Relaxed crystal structures

Fe6BC (Pmc21), relaxed in r2SCAN:
{"group": "Pmc2_1", "cell": {"a": 6.602, "b": 4.418, "c": 5.339}, "sites": [["Fe", "2a", 0, 0.137, 0], ["Fe", "2b", 0.5, 0.4005, 0.0521], ["Fe", "4c", 0.1974, 0.401, 0.3423], ["Fe", "4c", 0.3124, 0.0916, 0.6908], ["B", "2a", 0, 0.3231, 0.6333], ["C", "2b", 0.5, 0.1839, 0.395]]}

Gd2Fe17C3 (R-3m), relaxed in r2SCAN:
{"group": "R-3m", "cell": {"a": 8.737, "c": 12.545}, "sites": [["Gd", "6c", 0, 0, 0.3415], ["Fe", "6c", 0, 0, 0.0958], ["Fe", "9d", 0.5, 0, 0.5], ["Fe", "18f", 0.2835, 0, 0], ["Fe", "18h", 0.1623, 0.8377, 0.1795], ["C", "9e", 0.5, 0, 0]]}

Tm2Fe17C3 (R-3m), relaxed in r2SCAN:
{"group": "R-3m", "cell": {"a": 8.657, "c": 12.53}, "sites": [["Tm", "6c", 0, 0, 0.3404], ["Fe", "6c", 0, 0, 0.0967], ["Fe", "9d", 0.5, 0, 0.5], ["Fe", "18f", 0.2832, 0, 0], ["Fe", "18h", 0.1634, 0.8366, 0.1798], ["C", "9e", 0.5, 0, 0]]}

Mo6Fe11C5 (C2/m), relaxed in r2SCAN:
{"group": "C2/m", "cell": {"a": 10.959, "b": 7.647, "c": 6.72, "beta": 119.11}, "sites": [["Mo", "4i", 0.1116, 0, 0.7142], ["Mo", "8j", 0.1179, 0.3017, 0.9605], ["Fe", "2a", 0, 0, 0], ["Fe", "4h", 0, 0.3338, 0.5], ["Fe", "4i", 0.2655, 0, 0.2183], ["Fe", "4i", 0.3592, 0, 0.6794], ["Fe", "8j", 0.14, 0.1691, 0.3701], ["C", "2b", 0, 0.5, 0], ["C", "8j", 0.2053, 0.2413, 0.7137]]}
